Relaxed structures from a DFT study of the asymmetric 82° grain boundary (-1 3 -2)/(-1 0 1) in C54 TiSi2

They can include metastable forms and reference structures, such as a clean host or a free molecule. Learned potentials proposed many of the starting structures, and made any amorphous part.

A form of the boundary (128 Si and 64 Ti atoms), relaxed in r2SCAN:
192
Lattice="8.2465 0 0.003 0.0123 9.7648 0.0079 2.4705 4.5564 33.3647" pbc="T T T"
Si 1.396 1.484 0.481
Ti 4.127 1.507 0.509
Si 6.859 1.52 0.532
Ti 2.068 3.94 0.509
Si 7.585 3.933 0.473
Si 4.804 3.957 0.531
Si 7.586 6.97 1.539
Ti 2.076 6.986 1.575
Si 4.816 6.992 1.6
Si 2.747 9.446 1.601
Si 5.523 9.409 1.553
Ti 8.259 9.424 1.58
Si 5.535 2.635 2.547
Si 3.483 5.08 2.529
Si 2.749 2.676 2.607
Ti 8.264 2.658 2.579
Si 0.69 5.107 2.593
Ti 6.209 5.086 2.572
Si 1.402 0.814 3.642
Si 3.468 8.149 3.617
Ti 4.139 0.834 3.679
Si 6.859 0.861 3.696
Si 0.686 8.159 3.687
Ti 6.208 8.155 3.654
Si 1.417 3.783 4.618
Ti 4.166 3.803 4.645
Ti 2.091 6.233 4.593
Si 4.827 6.244 4.622
Si 7.605 6.229 4.588
Si 6.894 3.807 4.681
Si 7.581 9.337 5.712
Si 2.766 2.045 5.797
Si 5.543 1.974 5.81
Ti 8.281 2.003 5.843
Si 4.836 9.349 5.77
Ti 2.058 9.374 5.757
Si 3.473 7.403 6.507
Si 5.595 4.887 6.621
Si 0.675 7.407 6.626
Si 2.785 4.926 6.686
Ti 8.309 4.938 6.706
Ti 6.209 7.402 6.666
Si 3.442 10.596 7.873
Si 1.46 3.193 7.978
Ti 4.207 3.203 8.018
Ti 6.22 10.517 8.005
Si 6.947 3.217 8.069
Si 0.691 10.625 8.053
Si 1.546 6.023 8.499
Ti 4.185 6.095 8.525
Si 7.629 8.391 8.476
Si 4.673 8.537 8.514
Ti 2.088 8.57 8.5
Si 6.834 5.965 8.645
Ti 2.177 2.036 10.186
Si 7.709 2.127 10.233
Si 3 4.485 10.231
Si 5.6 4.552 10.238
Ti 8.423 4.579 10.18
Si 4.866 1.96 10.271
Si 5.792 9.372 10.472
Ti 8.465 9.511 10.479
Ti 2.321 6.98 10.638
Si 4.992 7.013 10.619
Si 7.884 7.046 10.613
Si 2.95 9.413 10.695
Si 1.604 3.376 12.395
Ti 4.398 3.398 12.438
Si 7.166 3.438 12.414
Ti 6.415 10.774 12.433
Ti 6.369 5.836 12.497
Si 9.168 5.769 12.513
Si 0.965 10.73 12.512
Si 3.677 10.763 12.55
Si 3.565 5.813 12.567
Si 1.52 8.286 12.622
Ti 4.323 8.318 12.599
Si 7.108 8.298 12.615
Si 5.687 2.236 14.572
Ti 8.47 2.246 14.562
Si 2.983 2.252 14.592
Ti 2.248 4.654 14.564
Si 5.046 4.663 14.588
Si 7.714 4.671 14.564
Si 2.993 7.104 14.635
Si 5.66 7.094 14.616
Ti 8.455 7.11 14.606
Ti 2.285 9.584 14.636
Si 5.084 9.565 14.63
Si 7.77 9.574 14.646
Si 3.618 3.511 16.666
Ti 6.388 3.498 16.674
Si 9.165 3.503 16.662
Si 1.544 5.95 16.671
Ti 4.342 5.945 16.684
Si 7.122 5.948 16.664
Si 3.619 8.4 16.696
Ti 6.4 8.403 16.676
Si 9.198 8.398 16.689
Si 1.576 10.845 16.699
Ti 4.354 10.85 16.686
Si 7.124 10.837 16.695
Si 2.971 4.774 18.714
Si 5.658 4.783 18.73
Ti 8.456 4.764 18.724
Si 7.748 7.244 18.725
Si 5.081 7.254 18.744
Ti 2.287 7.238 18.755
Si 3.027 9.677 18.796
Si 5.695 9.685 18.772
Ti 8.494 9.694 18.796
Ti 2.272 12.102 18.798
Si 5.054 12.112 18.789
Si 7.759 12.096 18.768
Si 3.633 6.05 20.745
Si 9.222 6.062 20.738
Si 7.064 3.585 20.81
Si 9.777 3.618 20.848
Ti 6.419 6.03 20.761
Si 7.177 8.535 20.793
Si 1.573 8.579 20.847
Ti 4.326 3.574 20.927
Ti 4.373 8.512 20.863
Si 3.576 10.91 20.946
Ti 6.344 10.95 20.922
Si 9.137 10.972 20.965
Si 7.792 4.935 22.665
Si 2.858 7.302 22.747
Si 5.75 7.335 22.742
Ti 8.421 7.368 22.722
Ti 2.277 4.837 22.881
Si 4.95 4.976 22.888
Si 5.141 9.796 23.122
Si 7.742 9.863 23.129
Si 3.032 12.221 23.127
Si 5.876 12.388 23.09
Ti 2.318 9.769 23.181
Ti 8.564 12.312 23.174
Si 3.907 8.383 24.715
Si 6.069 5.811 24.846
Ti 6.556 8.253 24.835
Ti 8.653 5.778 24.86
Si 3.113 5.957 24.885
Si 9.196 8.325 24.861
Si 10.051 3.723 25.307
Si 3.795 11.131 25.291
Ti 6.535 11.145 25.343
Ti 4.522 3.831 25.355
Si 9.282 11.155 25.382
Si 7.3 3.752 25.487
Ti 4.533 6.946 26.694
Si 10.066 6.941 26.734
Ti 2.433 9.41 26.654
Si 7.956 9.422 26.674
Si 5.147 9.461 26.739
Si 7.268 6.945 26.853
Ti 2.46 12.345 27.517
Si 5.199 12.374 27.55
Si 3.161 5.011 27.648
Si 5.905 4.999 27.59
Ti 8.684 4.974 27.603
Si 7.976 12.303 27.563
Si 5.914 8.104 28.738
Si 3.847 10.541 28.679
Ti 6.575 10.545 28.715
Si 9.325 10.565 28.742
Si 3.136 8.119 28.772
Ti 8.651 8.115 28.767
Ti 4.533 6.193 29.706
Si 7.273 6.199 29.743
Si 10.055 6.189 29.673
Si 3.882 13.487 29.665
Ti 6.603 13.514 29.681
Si 9.34 13.534 29.718
Si 10.052 9.241 30.767
Ti 4.532 9.262 30.788
Si 7.258 9.268 30.831
Ti 2.477 11.69 30.781
Si 5.207 11.713 30.813
Si 7.992 11.672 30.753
Ti 2.483 4.924 31.78
Si 5.219 4.939 31.807
Si 7.995 4.902 31.759
Si 3.156 7.378 31.821
Si 5.925 7.356 31.76
Ti 8.666 7.362 31.785
Si 5.937 10.391 32.829
Si 3.882 12.828 32.828
Si 3.156 10.415 32.887
Ti 8.673 10.408 32.851
Ti 6.614 12.841 32.852
Si 9.345 12.864 32.88

A form of the boundary (120 Si and 60 Ti atoms), relaxed in r2SCAN:
180
Lattice="8.2465 0 0.0033 0.0123 9.7648 -0.0016 -1.8005 1.0637 31.0535" pbc="T T T"
Ti 0.016 6.376 0.494
Si 2.747 6.393 0.521
Si 5.53 6.354 0.47
Si 0.688 8.826 0.519
Si 3.473 8.801 0.454
Ti 6.199 8.814 0.495
Si 3.454 2.1 1.548
Si 0.683 2.112 1.605
Ti 6.193 2.115 1.583
Si 1.397 4.529 1.568
Ti 4.133 4.551 1.6
Si 6.862 4.579 1.617
Ti 2.079 0.192 2.541
Si 7.592 0.197 2.506
Si 1.424 7.502 2.525
Si 4.806 0.209 2.558
Ti 4.159 7.522 2.563
Si 6.886 7.536 2.59
Si 7.577 3.291 3.635
Ti 2.061 3.301 3.683
Si 4.796 3.298 3.702
Ti 0.028 5.725 3.729
Si 5.54 5.692 3.702
Si 2.752 5.756 3.711
Si 3.463 1.331 4.512
Si 0.692 1.351 4.569
Ti 6.194 1.369 4.582
Si 5.554 8.645 4.573
Ti 0.05 8.672 4.593
Si 2.797 8.667 4.624
Si 3.42 4.493 5.764
Si 1.429 6.898 5.806
Si 0.686 4.547 5.924
Ti 6.212 4.463 5.904
Ti 4.177 6.891 5.86
Si 6.899 6.953 5.855
Si 7.676 2.407 6.4
Si 4.689 2.517 6.505
Si 1.495 9.75 6.522
Ti 2.093 2.475 6.572
Ti 4.187 9.842 6.632
Si 6.879 9.789 6.613
Si 5.579 8.112 7.935
Ti 2.02 5.773 8.028
Si 2.859 8.137 7.993
Ti 0.083 8.173 7.979
Si 4.752 5.81 8.121
Si 7.484 5.877 8.062
Ti 0.076 1.072 8.432
Si 5.638 1.096 8.413
Si 5.782 3.599 8.374
Si 2.698 0.987 8.539
Ti 0.131 3.643 8.452
Si 2.802 3.437 8.725
Ti 4.287 9.506 10.139
Si 0.707 7.047 10.233
Si 3.534 7.063 10.209
Ti 6.237 7.094 10.186
Si 1.46 9.478 10.231
Si 7.107 9.486 10.243
Ti 6.363 2.244 10.431
Si 1.476 4.666 10.391
Ti 4.273 4.655 10.352
Si 6.954 4.713 10.421
Si 0.864 2.137 10.496
Si 3.686 2.178 10.578
Si 2.963 8.401 12.342
Si -0.612 1.033 12.425
Si 5.02 0.993 12.415
Ti 2.188 1.057 12.416
Ti 0.112 3.534 12.419
Si 4.976 5.939 12.404
Si -0.578 5.982 12.393
Ti 2.185 5.979 12.355
Ti 0.189 8.382 12.398
Si 5.631 8.352 12.355
Si 2.899 3.517 12.499
Si 5.57 3.495 12.47
Si 1.469 2.319 14.51
Ti 4.261 2.327 14.498
Si 7.047 2.322 14.505
Si 0.865 4.769 14.49
Si 3.569 4.779 14.519
Ti 6.334 4.783 14.5
Si 1.476 7.214 14.476
Ti 4.275 7.218 14.469
Si 7.053 7.225 14.482
Ti 6.318 9.643 14.466
Si 0.869 9.653 14.498
Si 3.54 9.652 14.479
Si 2.902 6.045 16.535
Si -0.577 8.501 16.549
Si 5.001 8.505 16.545
Ti 0.153 1.181 16.588
Si 2.931 1.171 16.575
Si 5.602 1.17 16.556
Si -0.582 3.598 16.572
Ti 2.196 3.605 16.586
Si 4.995 3.61 16.578
Ti 0.137 6.041 16.554
Si 5.605 6.055 16.565
Ti 2.209 8.496 16.557
Si 0.901 7.328 18.584
Si 3.572 7.307 18.556
Ti 6.358 7.29 18.635
Si 1.451 9.83 18.64
Ti 4.283 9.767 18.639
Si 7.083 9.791 18.63
Si 3.508 2.422 18.712
Ti 6.282 2.442 18.657
Si 0.839 2.471 18.7
Ti 4.285 4.845 18.699
Si 7.049 4.842 18.661
Si 1.494 4.885 18.651
Si 2.785 8.646 20.477
Si -0.483 6.111 20.634
Ti 0.107 8.58 20.624
Si 5.607 8.687 20.558
Ti 2.198 6.169 20.702
Si 4.995 6.158 20.664
Si -0.636 1.337 20.811
Si 5.011 1.346 20.823
Si 2.937 3.761 20.846
Si 5.763 3.777 20.821
Ti 2.184 1.318 20.915
Ti 0.234 3.729 20.869
Si 3.668 7.386 22.329
Si 3.773 9.837 22.515
Ti 6.34 7.18 22.603
Si 0.833 9.727 22.642
Ti 6.395 9.752 22.622
Si 0.689 7.224 22.681
Si 1.719 5.014 22.933
Si -1.014 4.947 22.992
Ti 4.45 5.05 23.026
Si 0.891 2.711 23.12
Si 3.612 2.686 23.062
Ti 6.388 2.651 23.075
Si -0.409 1.034 24.441
Ti 2.284 0.982 24.422
Si 4.976 1.074 24.532
Si 1.781 8.307 24.55
Ti 4.377 8.349 24.482
Si -1.205 8.416 24.654
Si 5.785 6.276 25.13
Si -0.428 3.87 25.2
Ti 2.294 3.933 25.194
Si 5.042 3.925 25.248
Ti 0.258 6.361 25.15
Si 3.051 6.331 25.29
Si 3.674 2.157 26.431
Si 0.916 2.179 26.481
Ti 6.421 2.151 26.462
Ti 0.277 9.455 26.472
Si 3.008 9.492 26.542
Si 5.778 9.472 26.486
Si 3.719 5.067 27.343
Ti 6.443 5.099 27.325
Si 0.93 5.132 27.352
Si -1.107 7.533 27.419
Si 1.675 7.526 27.353
Ti 4.41 7.523 27.371
Si -0.415 3.288 28.464
Ti 2.312 3.301 28.492
Si 5.047 3.321 28.529
Si -1.121 10.626 28.549
Si 1.664 10.615 28.496
Ti 4.391 10.632 28.514
Si -0.391 6.245 29.438
Si 5.787 8.711 29.45
Ti 2.338 6.273 29.454
Si 5.074 6.295 29.486
Ti 0.278 8.708 29.472
Si 3.016 8.724 29.507
Si 5.783 1.997 30.535
Si 3.724 4.43 30.533
Ti 0.272 2.01 30.559
Si 2.998 2.022 30.601
Ti 6.455 4.448 30.56
Si 0.941 4.47 30.585

A form of the boundary (124 Si and 62 Ti atoms), relaxed in r2SCAN:
186
Lattice="8.2465 0 0.0021 0.0123 9.7648 0.0075 0.1474 4.1602 32.4842" pbc="T T T"
Ti 1.033 3.668 0.009
Si 3.765 3.677 0.028
Si 1.715 6.119 0.021
Si 2.422 1.792 1.022
Si 4.5 9.11 1.007
Ti 7.233 9.126 1.04
Ti 5.154 1.803 1.054
Si 7.887 1.819 1.074
Si 1.719 9.139 1.065
Si 2.442 4.803 2.044
Si 0.381 7.243 2.035
Ti 5.174 4.817 2.072
Si 7.9 4.834 2.1
Ti 3.109 7.253 2.069
Si 5.846 7.267 2.087
Si 0.375 0.514 3.088
Ti 3.111 0.532 3.119
Si 5.858 0.537 3.148
Ti 1.049 2.971 3.132
Si 6.556 2.96 3.121
Si 3.777 2.997 3.161
Si 6.581 5.938 4.104
Ti 1.065 5.961 4.131
Si 1.727 8.413 4.141
Si 4.53 8.394 4.066
Ti 7.255 8.399 4.139
Si 3.793 5.978 4.16
Si 4.474 1.735 5.186
Ti 7.238 1.723 5.223
Si 2.44 4.122 5.234
Si 7.912 4.165 5.25
Si 1.706 1.728 5.252
Ti 5.177 4.164 5.311
Ti 5.24 7.104 6.142
Si 0.414 9.559 6.129
Ti 3.12 9.564 6.104
Si 5.825 9.602 6.132
Si 2.46 7.078 6.163
Si 7.959 7.068 6.239
Si 0.405 2.831 7.211
Ti 3.089 2.891 7.37
Si 6.647 5.13 7.438
Si 5.759 2.847 7.47
Ti 1.082 5.316 7.526
Si 3.735 5.395 7.467
Si 6.74 8.305 7.989
Si 3.736 8.288 8.103
Si 4.507 10.632 8.138
Ti 1.118 8.232 8.216
Si 1.72 10.693 8.283
Ti 7.28 10.68 8.29
Si 5.395 6.698 8.937
Si 2.412 4.29 9.689
Ti 5.131 4.333 9.836
Si 7.813 4.318 9.756
Si 0.516 6.461 9.937
Ti 3.134 6.747 10.016
Ti 3.161 1.94 10.145
Si 5.769 1.932 10.136
Si 0.431 2.009 10.083
Si 7.813 8.907 10.123
Ti 5.198 9.211 10.102
Si 2.573 9.255 10.166
Si 1.865 5.621 12.049
Si 4.555 5.634 12.002
Ti 7.35 5.637 12.019
Ti 1.094 8.051 11.989
Ti 7.296 10.549 12.011
Ti 1.094 3.229 12.086
Si 3.882 3.246 12.109
Si 6.597 3.229 12.078
Si 3.93 8.046 12.092
Si 6.521 8.072 12.098
Si 1.793 10.525 12.125
Si 4.49 10.54 12.141
Si 8.01 6.904 14.146
Si 0.389 9.342 14.14
Si 5.978 9.364 14.147
Si 2.452 2.049 14.188
Si 8.017 2.031 14.152
Ti 5.233 2.05 14.173
Si 0.396 4.483 14.17
Ti 3.179 4.495 14.155
Si 5.949 4.486 14.158
Si 2.438 6.917 14.151
Ti 5.225 6.906 14.156
Ti 3.181 9.355 14.168
Si 1.829 3.311 16.246
Si 4.51 3.313 16.242
Ti 7.295 3.318 16.245
Ti 1.108 5.756 16.248
Si 3.892 5.758 16.242
Si 6.577 5.757 16.248
Si 1.837 8.193 16.233
Si 4.523 8.192 16.239
Ti 7.306 8.194 16.233
Ti 1.12 10.632 16.236
Si 3.905 10.637 16.239
Si 6.585 10.639 16.235
Si 2.436 4.586 18.333
Ti 5.233 4.595 18.313
Si 8.026 4.608 18.341
Si 0.405 7.046 18.335
Ti 3.189 7.044 18.325
Si 5.976 7.033 18.33
Si 2.466 9.464 18.323
Ti 5.235 9.455 18.326
Si 8.018 9.467 18.311
Si 0.397 11.919 18.329
Ti 3.181 11.9 18.308
Si 5.963 11.901 18.293
Si 3.924 3.41 20.34
Si 6.621 3.425 20.356
Si 1.893 5.878 20.383
Si 4.484 5.904 20.389
Si 6.549 8.329 20.432
Si 1.818 10.721 20.403
Si 4.532 10.704 20.372
Ti 7.32 10.721 20.395
Ti 1.118 3.401 20.47
Ti 7.32 5.899 20.492
Ti 1.064 8.313 20.462
Si 3.859 8.316 20.479
Si 5.841 4.695 22.315
Si 2.645 12.018 22.345
Ti 5.254 12.01 22.336
Ti 3.216 4.739 22.379
Si 0.601 5.043 22.358
Si 7.983 11.941 22.398
Ti 5.28 7.202 22.465
Si 7.899 7.489 22.544
Ti 3.283 9.617 22.645
Si 0.601 9.632 22.725
Si 6.003 9.66 22.792
Si 3.019 7.252 23.544
Ti 1.134 3.27 24.191
Si 6.694 3.257 24.198
Si 3.908 3.318 24.343
Ti 7.296 5.718 24.265
Si 4.679 5.662 24.378
Si 1.674 5.645 24.492
Si 4.68 8.555 25.014
Ti 7.333 8.634 24.955
Si 1.768 8.82 25.043
Si 2.655 11.103 25.011
Ti 5.326 11.059 25.111
Si 8.009 11.119 25.27
Si 0.455 6.882 26.242
Si 2.589 4.348 26.349
Ti 3.175 6.846 26.339
Si 5.954 6.872 26.318
Ti 5.294 4.386 26.377
Si 8.001 4.391 26.352
Si 0.502 9.785 27.231
Ti 3.237 9.786 27.17
Si 5.975 9.828 27.247
Si 6.709 12.222 27.229
Ti 1.176 12.227 27.258
Si 3.941 12.215 27.295
Si 6.687 5.537 28.34
Ti 1.159 5.551 28.342
Si 4.621 7.972 28.321
Ti 7.35 7.989 28.35
Si 3.885 5.556 28.415
Si 1.833 8.012 28.377
Si 4.637 10.953 29.32
Ti 7.366 10.979 29.349
Si 2.556 13.413 29.333
Si 1.859 10.99 29.36
Ti 5.304 13.418 29.362
Si 8.039 13.436 29.393
Si 2.569 6.683 30.394
Ti 5.305 6.697 30.412
Si 8.033 6.707 30.446
Si 0.514 9.116 30.381
Ti 3.24 9.133 30.409
Si 5.972 9.147 30.437
Ti 1.182 4.824 31.441
Si 6.695 4.811 31.416
Si 0.527 12.131 31.407
Ti 3.26 12.147 31.427
Si 3.914 4.84 31.474
Si 5.992 12.158 31.459
Si 6.699 7.831 32.46
Si 4.649 10.273 32.453
Ti 7.382 10.282 32.472

A form of the boundary (120 Si and 60 Ti atoms), relaxed in r2SCAN:
180
Lattice="8.2465 0 0.0044 0.0123 9.7648 0.002 2.2988 1.1725 31.1271" pbc="T T T"
Si 2.752 6.394 0.526
Si 5.535 6.363 0.471
Ti 8.268 6.382 0.496
Si 0.686 8.839 0.528
Si 3.466 8.819 0.475
Ti 6.197 8.825 0.509
Si 3.453 2.095 1.54
Si 0.675 2.121 1.615
Ti 6.196 2.107 1.568
Si 1.405 4.528 1.557
Ti 4.139 4.539 1.579
Si 6.866 4.564 1.608
Si 7.588 0.21 2.545
Si 1.422 7.517 2.532
Ti 2.072 0.219 2.585
Si 4.799 0.24 2.587
Ti 4.162 7.534 2.556
Si 6.89 7.548 2.588
Si 7.582 3.246 3.628
Si 5.542 5.681 3.633
Ti 2.07 3.267 3.67
Si 4.808 3.273 3.699
Si 2.745 5.727 3.682
Ti 8.274 5.714 3.672
Si 5.532 8.639 4.534
Si 3.469 1.36 4.591
Si 2.798 8.669 4.629
Ti 8.345 8.688 4.618
Si 0.657 1.411 4.74
Ti 6.211 1.356 4.691
Si 3.447 4.417 5.705
Si 0.687 4.472 5.813
Ti 6.165 4.513 5.774
Si 1.462 6.853 5.765
Si 6.926 6.917 5.757
Ti 4.171 6.875 5.851
Si 6.866 9.459 6.465
Si 1.611 9.685 6.589
Ti 4.207 9.711 6.605
Si 4.819 2.463 6.697
Si 7.58 2.468 6.707
Ti 2.04 2.493 6.783
Ti 2.096 5.598 7.884
Si 7.575 5.739 7.852
Si 2.824 8.055 8.019
Si 4.813 5.785 8.088
Ti 8.343 8.157 8.065
Si 5.62 8.12 8.198
Si 3.592 3.63 8.418
Ti 6.202 0.916 8.523
Si 8.771 1.003 8.497
Si 3.455 1.224 8.48
Ti 6.195 3.678 8.479
Si 8.756 3.701 8.499
Si 7.591 2.34 10.244
Ti 2.1 2.305 10.279
Si 7.954 6.934 10.346
Si 7.003 9.158 10.338
Si 1.542 9.542 10.327
Ti 4.21 9.5 10.264
Si 4.904 2.291 10.363
Si 4.892 7.121 10.436
Ti 2.278 7.193 10.394
Si 6.937 4.741 10.508
Si 1.565 4.815 10.472
Ti 4.241 4.764 10.452
Ti 6.356 1.084 12.319
Si 3.536 1.105 12.401
Si 9.112 1.111 12.393
Ti 8.373 3.552 12.4
Ti 8.369 8.448 12.427
Si 2.922 3.54 12.453
Si 5.562 3.549 12.469
Si 3.494 5.996 12.518
Ti 6.307 6.041 12.46
Si 9.099 6.009 12.529
Si 2.924 8.434 12.471
Si 5.593 8.447 12.457
Si 1.456 2.389 14.504
Ti 4.238 2.378 14.512
Si 7.019 2.364 14.492
Ti 2.193 4.83 14.543
Si 4.978 4.831 14.536
Si 7.633 4.803 14.518
Si 7.057 7.268 14.54
Ti 2.211 9.729 14.523
Si 4.984 9.728 14.525
Si 7.675 9.703 14.512
Si 1.49 7.29 14.562
Ti 4.263 7.294 14.55
Si 2.899 1.241 16.614
Si 5.59 1.215 16.6
Ti 8.364 1.214 16.602
Ti 6.311 3.649 16.575
Si 3.517 3.676 16.585
Si 9.084 3.653 16.564
Si 2.941 6.141 16.608
Si 5.596 6.113 16.589
Ti 8.382 6.113 16.583
Si 3.555 8.58 16.634
Ti 6.336 8.565 16.614
Si 9.118 8.555 16.622
Si 1.475 4.935 18.596
Si 7.08 4.948 18.608
Ti 2.205 2.496 18.699
Si 4.981 2.496 18.669
Si 7.65 2.51 18.655
Ti 4.267 4.903 18.665
Ti 2.201 7.391 18.725
Si 5.012 7.395 18.656
Si 7.652 7.404 18.672
Si 1.462 9.833 18.733
Si 7.038 9.839 18.724
Ti 4.219 9.86 18.807
Si 3.637 6.203 20.617
Si 5.682 3.823 20.689
Ti 8.296 3.751 20.731
Si 9.009 6.128 20.653
Ti 6.333 6.179 20.674
Si 9.032 1.402 20.799
Si 3.571 1.786 20.788
Si 2.62 4.009 20.78
Ti 8.474 8.639 20.846
Si 5.67 8.653 20.763
Ti 6.364 1.443 20.862
Si 2.984 8.604 20.882
Si 1.818 7.242 22.626
Ti 4.379 7.266 22.647
Si 7.119 9.72 22.646
Si 1.803 9.941 22.628
Ti 4.372 10.027 22.603
Si 6.983 7.313 22.708
Si 4.955 2.824 22.928
Si 5.761 5.158 23.038
Ti 2.231 2.786 23.061
Si 7.75 2.888 23.106
Ti 8.478 5.346 23.242
Si 2.999 5.205 23.274
Ti 8.534 8.45 24.343
Si 2.995 8.476 24.419
Si 5.755 8.481 24.428
Ti 6.367 1.233 24.521
Si 8.963 1.259 24.537
Si 3.708 1.484 24.661
Ti 6.403 4.069 25.275
Si 9.888 6.472 25.312
Si 3.648 4.027 25.369
Si 9.112 4.09 25.361
Ti 4.41 6.43 25.351
Si 7.127 6.527 25.421
Si 9.917 9.533 26.386
Ti 4.364 9.587 26.435
Ti 2.229 2.255 26.508
Si 7.776 2.275 26.497
Si 7.105 9.584 26.534
Si 5.042 2.305 26.592
Si 7.829 5.217 27.443
Si 5.766 7.67 27.427
Ti 2.3 5.23 27.453
Si 5.032 5.262 27.493
Si 2.992 7.698 27.498
Ti 8.504 7.676 27.456
Si 3.684 3.396 28.537
Si 5.775 10.704 28.538
Ti 8.502 10.725 28.541
Ti 6.413 3.41 28.569
Si 9.152 3.426 28.593
Si 2.986 10.733 28.581
Si 3.709 6.38 29.518
Ti 6.435 6.405 29.546
Si 9.899 8.823 29.511
Si 9.169 6.415 29.569
Ti 4.378 8.837 29.558
Si 7.121 8.848 29.586
Ti 4.377 2.119 30.616
Si 9.889 2.105 30.598
Si 7.822 4.55 30.6
Ti 2.307 4.561 30.63
Si 7.108 2.125 30.651
Si 5.04 4.581 30.655

A form of the boundary (120 Si and 60 Ti atoms), relaxed in r2SCAN:
180
Lattice="8.2465 0 -0.0056 0.0123 9.7648 0.0077 -1.8612 -3.85 30.8225" pbc="T T T"
Si 1.41 6.328 0.43
Si 7.589 8.801 0.418
Ti 4.145 6.355 0.459
Si 6.869 6.374 0.496
Ti 2.08 8.788 0.453
Si 4.814 8.8 0.477
Si 4.795 2.14 1.639
Si 7.572 2.14 1.585
Ti 2.065 2.153 1.621
Si 5.528 4.536 1.635
Ti 0.011 4.573 1.648
Si 2.74 4.609 1.63
Si 3.464 0.17 2.433
Si 0.696 0.185 2.481
Ti 6.196 0.196 2.498
Ti 0.033 7.513 2.498
Si 2.773 7.516 2.54
Si 5.536 7.483 2.491
Si 3.43 3.337 3.678
Si 1.403 5.751 3.719
Ti 6.218 3.299 3.839
Si 0.681 3.382 3.809
Ti 4.157 5.747 3.781
Si 6.881 5.796 3.77
Si 7.65 1.192 4.327
Si 4.704 1.353 4.438
Ti 2.089 1.313 4.485
Si 1.437 8.604 4.472
Si 6.863 8.643 4.558
Ti 4.144 8.699 4.572
Si 5.53 6.957 5.828
Ti 2.043 4.588 5.922
Si 7.494 4.706 5.946
Ti 0.049 7.011 5.892
Si 2.791 6.999 5.871
Si 4.799 4.634 6.012
Ti 0.181 2.496 6.237
Si 5.823 2.406 6.306
Si 5.621 -0.051 6.358
Ti 0.029 -0.071 6.506
Si 2.62 -0.064 6.517
Si 3.074 2.369 6.457
Si 1.419 8.224 8.023
Ti 4.223 8.324 7.995
Si 0.697 5.886 8.1
Si 3.387 5.888 8.09
Ti 6.153 5.894 8.064
Si 6.935 8.274 8.13
Ti 4.308 3.512 8.298
Si 7.097 3.539 8.299
Si 1.51 3.607 8.254
Ti 6.318 1.073 8.448
Si 0.788 1.322 8.381
Si 3.684 1.045 8.463
Si 5.599 -0.53 10.247
Ti 0.117 -0.271 10.179
Si 5.665 4.602 10.245
Si 4.75 6.92 10.17
Si -0.593 7.067 10.178
Ti 2.091 7.094 10.165
Si 2.791 -0.273 10.285
Si 4.929 2.097 10.318
Ti 2.173 2.221 10.294
Ti 0.122 4.692 10.286
Si 2.8 4.687 10.277
Si -0.503 2.242 10.35
Ti 6.278 1.039 12.207
Ti 4.219 3.511 12.242
Si 1.412 -1.41 12.307
Ti 4.244 -1.404 12.263
Si 7.04 -1.397 12.279
Si 0.844 1.042 12.311
Si 3.493 1.038 12.31
Si 1.412 3.495 12.347
Si 7.017 3.514 12.343
Si 0.832 5.937 12.336
Si 3.477 5.948 12.312
Ti 6.257 5.956 12.269
Si 5.55 2.302 14.346
Si -0.634 -0.102 14.363
Ti 2.153 -0.11 14.38
Si 4.95 -0.138 14.358
Ti 0.103 2.333 14.392
Si 2.889 2.338 14.385
Si 4.945 4.747 14.363
Si -0.627 4.78 14.406
Ti 2.151 4.78 14.404
Ti 0.101 7.223 14.391
Si 2.879 7.218 14.388
Si 5.555 7.188 14.372
Si 3.498 -1.279 16.436
Ti 6.276 -1.284 16.433
Ti 4.226 1.159 16.421
Si 7.003 1.159 16.418
Si 3.488 3.601 16.44
Ti 6.274 3.606 16.432
Ti 4.223 6.049 16.444
Si 0.822 -1.249 16.453
Si 1.432 1.192 16.461
Si 0.827 3.637 16.478
Si 7.011 6.041 16.461
Si 1.427 6.077 16.467
Si 2.899 -0.009 18.512
Si 5.545 0.002 18.488
Si -0.64 2.425 18.482
Si 4.965 2.445 18.478
Si 2.883 4.901 18.514
Si 5.532 4.898 18.513
Si -0.663 7.337 18.545
Si 4.964 7.349 18.517
Ti 0.12 -0.017 18.555
Ti 2.158 2.428 18.582
Ti 0.098 4.901 18.617
Ti 2.133 7.343 18.561
Ti 6.255 1.247 20.539
Si 3.576 1.252 20.548
Ti 4.204 3.718 20.53
Si 6.88 3.697 20.474
Si 1.448 3.842 20.506
Si 3.586 6.212 20.54
Si 6.97 -1.128 20.646
Si 0.712 1.337 20.579
Ti 6.26 6.21 20.645
Si 0.778 6.469 20.577
Ti 4.285 -1.155 20.659
Si 1.626 -0.981 20.655
Si 5.589 4.617 22.443
Ti 0.059 4.866 22.376
Si 2.693 4.894 22.361
Si -0.72 2.4 22.525
Ti 2.069 2.428 22.527
Si 4.867 2.332 22.571
Si -0.559 -2.335 22.694
Si 2.99 0.051 22.735
Si 5.68 0.053 22.725
Ti 2.154 -2.385 22.829
Si 4.958 -2.284 22.801
Ti 0.224 0.045 22.76
Si 3.756 6.003 24.307
Ti 6.348 6.01 24.318
Si 3.303 3.57 24.368
Si 0.554 3.533 24.518
Si 0.755 5.99 24.466
Ti 6.196 3.444 24.587
Si 1.578 1.305 24.812
Ti 6.328 -1.072 24.932
Si -1.117 1.233 24.878
Ti 4.333 1.351 24.902
Si 3.586 -1.06 24.953
Si 0.847 -1.018 24.996
Ti 2.232 -2.76 26.253
Si -0.487 -2.704 26.266
Ti 4.288 4.626 26.339
Si 4.94 -2.665 26.353
Si 1.673 4.586 26.386
Si -1.273 4.747 26.498
Ti 2.22 0.192 27.043
Ti 0.159 2.64 26.985
Si 5.696 2.557 27.016
Si -0.504 0.143 27.054
Si 4.974 0.188 27.105
Si 2.946 2.602 27.147
Si 3.604 -1.577 28.285
Ti 6.343 -1.573 28.326
Si 0.841 -1.544 28.333
Ti 0.181 5.743 28.326
Si 5.681 5.754 28.343
Si 2.913 5.769 28.391
Si 3.637 1.33 29.194
Si 0.848 1.403 29.189
Ti 6.365 1.366 29.176
Si -1.195 3.799 29.24
Si 1.582 3.799 29.185
Ti 4.312 3.786 29.203
Si 1.563 -2.861 30.347
Si -0.492 -0.435 30.329
Si -1.213 -2.862 30.406
Ti 4.297 -2.849 30.371
Ti 2.232 -0.415 30.365
Si 4.967 -0.389 30.395
